Relaxed structures: R-3m Cs2O(0001) on P2/c ScNbO4(010)

5 cells of Cs2O(0001) on 3 of ScNbO4(010), with [10-10] along [10-1]; the film is strained by +2.1% and −3.6% in the plane and +1.3% along its normal. The learned potential PET-MAD placed the film on the substrate, for up to three pairs of terminations. DFT then relaxed up to 6 Å on each side of the interface, with the rest of the substrate held and the rest of the film rigid, and the same atoms of each slab alone.

The interface (30 Cs, 24 Nb, 111 O and 24 Sc atoms), relaxed in r2SCAN+rVV10:
189
Lattice="4.9193 5.0879 0 -9.5337 5.0879 0 0 0 53.76" pbc="T T F"
O -1.204 2.811 6.898
O -8.291 4.837 6.897
O -3.474 4.837 6.897
O 1.344 4.837 6.897
O -5.92 7.899 6.898
O -1.102 7.899 6.898
Sc 0.02 1.281 7.551
Sc -4.696 6.369 7.551
Sc 0.121 6.369 7.551
Nb -7.158 3.823 7.959
Nb -2.34 3.823 7.959
Nb 2.477 3.823 7.959
O -3.456 2.305 8.538
O 1.362 2.305 8.538
O -6.038 5.342 8.533
O -1.22 5.342 8.533
O 3.597 5.342 8.533
O -3.354 7.393 8.538
O -1.276 2.808 9.671
O -8.213 4.832 9.67
O -3.395 4.832 9.67
O 1.423 4.832 9.67
O -5.992 7.896 9.671
O -1.174 7.896 9.671
Nb -2.382 1.275 10.178
Nb -7.098 6.363 10.178
Nb -2.28 6.363 10.178
Sc -4.74 3.816 10.866
Sc 0.078 3.816 10.866
Sc -4.638 8.904 10.866
O -3.635 2.088 11.307
O 1.183 2.088 11.307
O -5.851 5.544 11.306
O -1.033 5.544 11.306
O 3.785 5.544 11.306
O -3.534 7.176 11.307
O -1.079 3.017 12.559
O -8.404 4.615 12.559
O -3.586 4.614 12.559
O 1.231 4.614 12.559
O -5.795 8.105 12.559
O -0.977 8.105 12.559
Sc 0.025 1.272 12.954
Sc -4.691 6.36 12.954
Sc 0.127 6.36 12.954
Nb -7.15 3.816 13.71
Nb -2.333 3.816 13.71
Nb 2.485 3.816 13.71
O -3.419 2.231 14.157
O 1.399 2.231 14.157
O -6.064 5.401 14.157
O -1.246 5.401 14.157
O 3.571 5.401 14.157
O -3.317 7.319 14.157
O -1.297 2.857 15.348
O -8.186 4.775 15.348
O -3.368 4.775 15.348
O 1.45 4.775 15.348
O -6.013 7.944 15.348
O -1.195 7.944 15.348
Nb -2.383 1.272 15.796
Nb -7.099 6.36 15.796
Nb -2.282 6.36 15.796
Sc -4.741 3.816 16.552
Sc 0.076 3.816 16.552
Sc -4.64 8.904 16.552
O -3.637 2.071 16.946
O 1.181 2.071 16.946
O -5.846 5.561 16.946
O -1.028 5.561 16.946
O 3.79 5.561 16.946
O -3.536 7.158 16.946
O -1.079 3.017 18.232
O -8.404 4.615 18.232
O -3.586 4.614 18.232
O 1.231 4.614 18.232
O -5.795 8.105 18.232
O -0.977 8.105 18.232
Sc 0.025 1.272 18.626
Sc -4.691 6.36 18.626
Sc 0.127 6.36 18.626
Nb -7.15 3.816 19.382
Nb -2.333 3.816 19.382
Nb 2.485 3.816 19.382
O -3.419 2.231 19.829
O 1.399 2.231 19.829
O -6.064 5.401 19.829
O -1.246 5.401 19.829
O 3.571 5.401 19.829
O -3.317 7.319 19.829
O -1.297 2.857 21.021
O -8.186 4.775 21.021
O -3.368 4.775 21.021
O 1.45 4.775 21.021
O -6.013 7.944 21.021
O -1.195 7.944 21.021
Nb -2.383 1.272 21.468
Nb -7.099 6.36 21.468
Nb -2.282 6.36 21.468
Sc -4.741 3.816 22.224
Sc 0.076 3.816 22.224
Sc -4.64 8.904 22.224
O -3.637 2.071 22.619
O 1.181 2.071 22.619
O -5.846 5.561 22.619
O -1.028 5.561 22.619
O 3.79 5.561 22.619
O -3.536 7.158 22.619
O -1.08 3.011 23.886
O -8.401 4.64 23.875
O -3.585 4.642 23.879
O 1.233 4.643 23.872
O -5.795 8.098 23.879
O -0.976 8.097 23.884
Sc 0.027 1.276 24.306
Sc -4.691 6.367 24.308
Sc 0.126 6.364 24.309
Nb -7.143 3.839 25.009
Nb -2.331 3.835 25.011
Nb 2.491 3.839 25.004
O -3.448 2.296 25.505
O 1.366 2.304 25.5
O -6.035 5.369 25.531
O -1.213 5.361 25.542
O 3.609 5.362 25.536
O -3.347 7.388 25.504
O -8.236 4.885 26.631
O -3.419 4.874 26.646
O 1.405 4.883 26.626
O -6.006 7.912 26.643
O -1.294 2.827 26.658
O -1.19 7.919 26.655
Nb -2.425 1.323 27.218
Nb -7.147 6.416 27.214
Nb -2.328 6.412 27.217
Sc -4.792 3.892 27.632
Sc 0.028 3.91 27.604
Sc -4.687 8.983 27.603
O -3.571 2.325 28.29
O 1.251 2.357 28.276
O -6.021 5.407 28.313
O -1.187 5.419 28.315
O 3.624 5.399 28.315
O -3.468 7.432 28.281
Cs 1.6 4.983 31.024
Cs -1.291 7.935 31.019
Cs 0.524 0.896 31.077
Cs -2.322 3.908 31.052
Cs -5.189 6.98 31.09
O -0.1 3.22 32.577
O -2.898 6.322 32.62
O -3.973 2.208 32.657
O 3.719 4.301 32.698
O -6.76 5.256 32.687
Cs -1.732 1.558 34.14
Cs 2.121 2.566 34.124
Cs -4.532 4.582 34.114
Cs -0.666 5.587 34.097
Cs -3.514 8.669 34.11
Cs -3.994 2.289 37.549
Cs -0.119 3.306 37.549
Cs 3.755 4.324 37.549
Cs -6.823 5.341 37.549
Cs -2.949 6.359 37.549
O -1.749 1.61 39.079
O 2.125 2.627 39.079
O -4.579 4.662 39.079
O -0.704 5.68 39.079
O -3.534 8.733 39.079
Cs 0.484 0.926 40.613
Cs -2.346 3.979 40.613
Cs 1.529 4.996 40.613
Cs -5.175 7.032 40.613
Cs -1.301 8.049 40.613
Cs -1.75 1.626 44.051
Cs 2.125 2.643 44.051
Cs -4.579 4.678 44.051
Cs -0.705 5.696 44.051
Cs -3.534 8.749 44.051
O 0.486 0.935 45.541
O -2.343 3.988 45.541
O 1.531 5.005 45.541
O -5.173 7.041 45.541
O -1.299 8.058 45.541
Cs -3.984 2.29 47.099
Cs -0.11 3.307 47.099
Cs 3.765 4.325 47.099
Cs -6.814 5.342 47.099
Cs -2.939 6.36 47.099

The strained slab of R-3m Cs2O(0001) alone (30 Cs and 15 O atoms), relaxed in r2SCAN+rVV10:
45
Lattice="4.9193 5.0879 0 -9.5337 5.0879 0 0 0 30.24" pbc="T T F"
Cs 0.534 0.882 7.128
Cs -2.304 3.948 7.124
Cs 1.581 4.964 7.125
Cs -5.129 6.998 7.137
Cs -1.255 8.019 7.134
O -0.06 3.263 8.634
O -3.935 2.249 8.654
O 3.814 4.283 8.66
O -6.765 5.302 8.664
O -2.889 6.32 8.659
Cs -1.69 1.568 10.168
Cs 2.173 2.583 10.173
Cs -4.522 4.615 10.179
Cs -0.645 5.627 10.168
Cs -3.479 8.684 10.181
Cs -3.972 2.311 13.537
Cs -0.097 3.329 13.537
Cs 3.777 4.346 13.537
Cs -6.801 5.364 13.537
Cs -2.927 6.381 13.537
O -1.728 1.632 15.067
O 2.147 2.649 15.067
O -4.557 4.685 15.067
O -0.683 5.702 15.067
O -3.512 8.755 15.067
Cs 0.505 0.948 16.601
Cs -2.324 4.001 16.601
Cs 1.55 5.018 16.601
Cs -5.154 7.054 16.601
Cs -1.279 8.071 16.601
Cs -1.728 1.648 20.039
Cs 2.147 2.665 20.039
Cs -4.557 4.701 20.039
Cs -0.683 5.718 20.039
Cs -3.513 8.771 20.039
O 0.508 0.957 21.529
O -2.322 4.01 21.529
O 1.553 5.028 21.529
O -5.151 7.063 21.529
O -1.277 8.08 21.529
Cs -3.962 2.312 23.087
Cs -0.088 3.329 23.087
Cs 3.787 4.347 23.087
Cs -6.792 5.364 23.087
Cs -2.918 6.382 23.087
